Relaxed crystal structures

WFeB2 (Pmc21), relaxed in r2SCAN:
{"group": "Pmc2_1", "cell": {"a": 3.013, "b": 4.329, "c": 5.734}, "sites": [["W", "2a", 0, 0.8727, 0.177], ["Fe", "2b", 0.5, 0.6327, 0.8217], ["B", "2a", 0, 0.3796, 0.0386], ["B", "2b", 0.5, 0.1665, 0.9712]]}
